Relaxed structures from a DFT study of these cases:
- Ru in place of one Al atom in the top plane of the Al-terminated RuAl(100) surface
- Ru in place of one Al atom 2.8 Å below the Al-terminated RuAl(100) surface
- Ru in place of one Al atom 5.8 Å below the Al-terminated RuAl(100) surface

They can include metastable forms, forms that only their symmetry keeps from distorting, and reference structures, such as a clean host or a free molecule. Many lattices were held, and may come from another functional. Learned potentials proposed many of the starting structures, and made any amorphous part.

A slab (39 Al and 33 Ru atoms), relaxed in rev-vdW-DF2 with the first 24 atoms held:
72
Lattice="8.4615 0 0 0 8.4615 0 0 0 25.5" pbc="T T F"
Al 0 0 5.5
Al 4.231 0 5.5
Al 2.115 2.115 5.5
Al 6.346 2.115 5.5
Al 0 4.231 5.5
Al 4.231 4.231 5.5
Al 2.115 6.346 5.5
Al 6.346 6.346 5.5
Ru 2.115 0 6.996
Ru 6.346 0 6.996
Ru 0 2.115 6.996
Ru 4.231 2.115 6.996
Ru 2.115 4.231 6.996
Ru 6.346 4.231 6.996
Ru 0 6.346 6.996
Ru 4.231 6.346 6.996
Al 0 0 8.492
Al 4.231 0 8.492
Al 2.115 2.115 8.492
Al 6.346 2.115 8.492
Al 0 4.231 8.492
Al 4.231 4.231 8.492
Al 2.115 6.346 8.492
Al 6.346 6.346 8.492
Ru 2.114 0 9.987
Ru 6.348 0 9.987
Ru 0 2.115 9.987
Ru 4.231 2.117 9.987
Ru 2.116 4.231 9.987
Ru 6.346 4.231 9.987
Ru 0 6.346 9.987
Ru 4.231 6.344 9.987
Al 0 0 11.477
Al 4.231 0 11.463
Al 2.112 2.118 11.476
Al 6.349 2.118 11.477
Al 0 4.23 11.475
Al 4.231 4.231 11.477
Al 2.113 6.343 11.477
Al 6.349 6.343 11.477
Ru 2.117 0 12.968
Ru 6.343 0 12.968
Ru 0 2.123 12.974
Ru 4.23 2.113 12.968
Ru 2.107 4.231 12.974
Ru 6.353 4.231 12.974
Ru 0 6.338 12.974
Ru 4.23 6.348 12.968
Al 0 0 14.417
Al 4.23 0 14.425
Al 4.23 4.231 14.417
Al 2.101 2.129 14.455
Al 6.359 2.129 14.455
Al 0 4.23 14.476
Al 2.101 6.332 14.455
Al 6.359 6.332 14.455
Ru 2.143 0 15.961
Ru 6.318 0 15.961
Ru 0 2.092 16.048
Ru 4.23 2.088 15.961
Ru 2.138 4.231 16.048
Ru 6.322 4.231 16.048
Ru 0 6.369 16.048
Ru 4.231 6.374 15.962
Al 4.23 4.231 17.275
Al 8.461 4.23 17.277
Al -0.001 8.461 17.275
Ru 4.231 0.001 17.438
Al 2.176 2.054 17.353
Al 6.284 2.054 17.352
Al 2.176 6.408 17.353
Al 6.285 6.407 17.353

A slab (39 Al and 33 Ru atoms), relaxed in rev-vdW-DF2 with the first 24 atoms held:
72
Lattice="8.4615 0 0 0 8.4615 0 0 0 25.5" pbc="T T F"
Al 0 0 5.5
Al 4.231 0 5.5
Al 2.115 2.115 5.5
Al 6.346 2.115 5.5
Al 0 4.231 5.5
Al 4.231 4.231 5.5
Al 2.115 6.346 5.5
Al 6.346 6.346 5.5
Ru 2.115 0 6.996
Ru 6.346 0 6.996
Ru 0 2.115 6.996
Ru 4.231 2.115 6.996
Ru 2.115 4.231 6.996
Ru 6.346 4.231 6.996
Ru 0 6.346 6.996
Ru 4.231 6.346 6.996
Al 0 0 8.492
Al 4.231 0 8.492
Al 2.115 2.115 8.492
Al 6.346 2.115 8.492
Al 0 4.231 8.492
Al 4.231 4.231 8.492
Al 2.115 6.346 8.492
Al 6.346 6.346 8.492
Ru 2.122 0 9.994
Ru 6.341 0 9.994
Ru 0 2.123 9.982
Ru 4.231 2.109 9.994
Ru 2.108 4.231 9.982
Ru 6.354 4.23 9.982
Ru 0 6.338 9.982
Ru 4.231 6.352 9.994
Al 0.001 -0.001 11.428
Al 4.232 4.23 11.428
Al 4.232 -0.001 11.496
Al 2.109 2.123 11.474
Al 6.355 2.123 11.474
Al 0.001 4.231 11.5
Al 2.108 6.338 11.474
Al 6.355 6.338 11.474
Ru 0.002 2.094 12.974
Ru 4.232 2.134 12.975
Ru 2.137 4.23 12.974
Ru 6.327 4.23 12.974
Ru 4.232 6.325 12.974
Ru 0.001 6.365 12.974
Ru 2.097 8.46 12.975
Ru 6.368 8.461 12.975
Ru 4.232 8.46 14.384
Al 2.117 2.114 14.475
Al 6.349 2.114 14.475
Al 0.002 4.229 14.46
Al 4.233 4.229 14.48
Al 2.117 6.344 14.475
Al 6.349 6.344 14.475
Al 0.002 8.46 14.48
Ru 0.003 2.107 16.034
Ru 4.233 2.121 16.028
Ru 2.124 4.228 16.034
Ru 6.342 4.228 16.033
Ru 4.233 6.336 16.029
Ru 0.002 6.35 16.033
Ru 2.11 8.459 16.029
Ru 6.356 8.459 16.029
Al 2.12 2.111 17.298
Al 6.347 2.111 17.298
Al 0.002 4.229 17.275
Al 4.233 4.228 17.31
Al 2.119 6.345 17.298
Al 6.347 6.345 17.298
Al 0.002 8.459 17.31
Al 4.233 8.46 17.272

A slab (39 Al and 33 Ru atoms), relaxed in rev-vdW-DF2 with the first 24 atoms held:
72
Lattice="8.4615 0 0 0 8.4615 0 0 0 25.5" pbc="T T F"
Al 0 0 5.5
Al 4.231 0 5.5
Al 2.115 2.115 5.5
Al 6.346 2.115 5.5
Al 0 4.231 5.5
Al 4.231 4.231 5.5
Al 2.115 6.346 5.5
Al 6.346 6.346 5.5
Ru 2.115 0 6.996
Ru 6.346 0 6.996
Ru 0 2.115 6.996
Ru 4.231 2.115 6.996
Ru 2.115 4.231 6.996
Ru 6.346 4.231 6.996
Ru 0 6.346 6.996
Ru 4.231 6.346 6.996
Al 0 0 8.492
Al 4.231 0 8.492
Al 2.115 2.115 8.492
Al 6.346 2.115 8.492
Al 0 4.231 8.492
Al 4.231 4.231 8.492
Al 2.115 6.346 8.492
Al 6.346 6.346 8.492
Ru 2.114 0 9.989
Ru 6.348 0 9.989
Ru 0 2.114 9.99
Ru 4.231 2.104 9.987
Ru 2.103 4.231 9.987
Ru 6.358 4.231 9.987
Ru 0 6.348 9.989
Ru 4.231 6.358 9.987
Ru 0 0 11.482
Al 4.231 0 11.486
Al 2.124 2.124 11.488
Al 6.338 2.124 11.489
Al 0 4.231 11.486
Al 4.231 4.231 11.49
Al 2.124 6.338 11.489
Al 6.337 6.338 11.488
Ru 2.117 0 12.99
Ru 6.345 0 12.99
Ru 0.001 2.117 12.99
Ru 4.231 2.099 12.994
Ru 2.099 4.231 12.993
Ru 6.363 4.231 12.993
Ru 0 6.345 12.99
Ru 4.231 6.363 12.993
Al 0.001 0 14.464
Al 4.231 0.001 14.499
Al 2.122 2.122 14.476
Al 6.34 2.122 14.476
Al 0 4.231 14.499
Al 4.231 4.231 14.466
Al 2.122 6.34 14.476
Al 6.34 6.34 14.476
Ru 2.114 0.001 16.021
Ru 6.349 0.001 16.021
Ru 0.001 2.114 16.021
Ru 4.231 2.119 16.047
Ru 2.118 4.232 16.046
Ru 6.345 4.232 16.046
Ru 0.001 6.349 16.02
Ru 4.231 6.345 16.046
Al 0.001 0 17.289
Al 4.231 0.001 17.296
Al 2.112 2.112 17.294
Al 6.351 2.112 17.294
Al 0 4.232 17.296
Al 4.231 4.232 17.302
Al 2.111 6.352 17.294
Al 6.351 6.352 17.294
